Relaxed structures: In0.5Ga0.5As/In0.4375Ga0.5625As on In0.25Ga0.75As(001)

Each layer is strained to the substrate's lattice, and an alloy is one quasirandom cell.

Bulk In0.4375Ga0.5625As, strained in its (001) plane (16 As, 9 Ga and 7 In atoms), relaxed in r2SCAN+rVV10:
32
Lattice="8.1459 0 0 0 8.1459 0 0 0 11.8414" pbc="T T T"
Ga 4.11 4.105 0.804
In 8.108 4.112 0.788
Ga 4.112 8.107 0.812
In 8.111 8.106 0.788
As 2.136 4.176 2.221
As 2.126 8.038 2.246
As 6.006 4.073 2.335
As 6.024 0 2.359
In 2.083 2.049 3.726
Ga 6.055 2.053 3.74
Ga 2.089 6.091 3.716
Ga 6.063 6.094 3.729
As 0.003 6.025 5.046
As 8.04 2.129 5.155
As 4.076 6.109 5.177
As 4.174 2.032 5.287
Ga 4.101 4.106 6.609
Ga 8.105 4.113 6.591
Ga 4.11 8.109 6.616
In 8.109 8.115 6.61
As 2.04 4.075 7.933
As 2.144 0.004 8.026
As 6.091 4.177 8.051
As 6 8.044 8.144
In 2.106 2.063 9.595
In 6.05 2.059 9.6
In 2.096 6.088 9.59
Ga 6.05 6.089 9.593
As 8.042 6.108 10.975
As 0.007 2.037 11.096
As 4.179 6.094 11.191
As 4.078 2.043 11.313

A superlattice of the two layers (48 As, 26 Ga and 22 In atoms), relaxed in r2SCAN:
96
Lattice="8.1459 0 0 0 8.1459 0 0 0 35.6842" pbc="T T T"
Ga 8.108 4.112 0.64
Ga 4.102 4.103 0.696
Ga 4.111 8.108 0.718
In 8.112 8.114 0.71
As 2.021 4.077 1.999
As 2.144 0.004 2.137
As 6.115 4.174 2.115
As 6.004 8.044 2.252
In 2.079 2.086 3.683
In 6.078 2.078 3.69
In 2.07 6.068 3.68
Ga 6.074 6.065 3.677
As 8.038 6.105 5.11
As 0.007 2.031 5.234
As 4.179 6 5.229
As 4.076 2.147 5.353
Ga 4.114 4.113 6.787
In 8.11 4.109 6.775
In 4.108 8.11 6.783
In 8.102 8.101 6.781
As 2.138 4.18 8.221
As 6.011 4.077 8.336
As 2.03 8.037 8.34
As 6.107 0.006 8.455
In 2.064 2.073 9.767
Ga 6.074 2.078 9.787
Ga 2.07 6.068 9.764
Ga 6.082 6.077 9.774
As 0.002 6 11.116
As 8.041 2.151 11.223
As 4.077 6.102 11.206
As 4.172 2.037 11.313
Ga 4.11 8.109 12.646
Ga 4.1 4.104 12.65
Ga 8.106 4.112 12.674
In 8.111 8.115 12.653
As 2.05 4.077 13.996
As 2.149 0.004 14.068
As 6.08 4.175 14.111
As 5.997 8.044 14.184
In 2.113 2.059 15.648
In 2.099 6.094 15.646
Ga 6.043 6.092 15.644
In 6.048 2.054 15.653
As 8.039 6.109 17.026
As 0.009 2.034 17.147
As 4.178 6.1 17.251
As 4.08 2.04 17.372
Ga 4.11 4.105 18.702
In 8.108 4.111 18.681
Ga 4.112 8.109 18.719
In 8.11 8.104 18.683
As 2.134 4.176 20.121
As 2.122 8.038 20.148
As 6.008 4.074 20.235
As 6.026 0.001 20.262
In 2.079 2.049 21.628
Ga 6.055 2.055 21.645
Ga 2.089 6.09 21.62
Ga 6.065 6.094 21.632
As 0.003 6.027 22.954
As 8.039 2.128 23.063
As 4.076 6.108 23.082
As 4.171 2.032 23.19
Ga 4.098 4.104 24.515
Ga 8.105 4.114 24.497
Ga 4.109 8.109 24.523
In 8.11 8.115 24.524
As 2.038 4.076 25.845
As 2.146 0.003 25.94
As 6.089 4.176 25.96
As 5.999 8.044 26.055
In 2.109 2.065 27.508
In 6.054 2.061 27.513
In 2.095 6.086 27.505
Ga 6.05 6.087 27.504
As 8.041 6.104 28.892
As 0.01 2.038 29.013
As 4.179 6.092 29.105
As 4.081 2.045 29.227
In 8.111 8.104 30.545
Ga 4.112 4.104 30.566
In 8.109 4.111 30.552
Ga 4.113 8.107 30.566
As 2.138 4.175 31.988
As 2.129 8.036 32.002
As 6.007 4.073 32.102
As 6.021 8.145 32.115
In 2.086 2.042 33.488
Ga 6.052 2.047 33.504
Ga 2.093 6.094 33.481
Ga 6.061 6.099 33.493
As 0.004 6.038 34.805
As 8.041 2.116 34.913
As 4.077 6.111 34.951
As 4.173 2.027 35.058
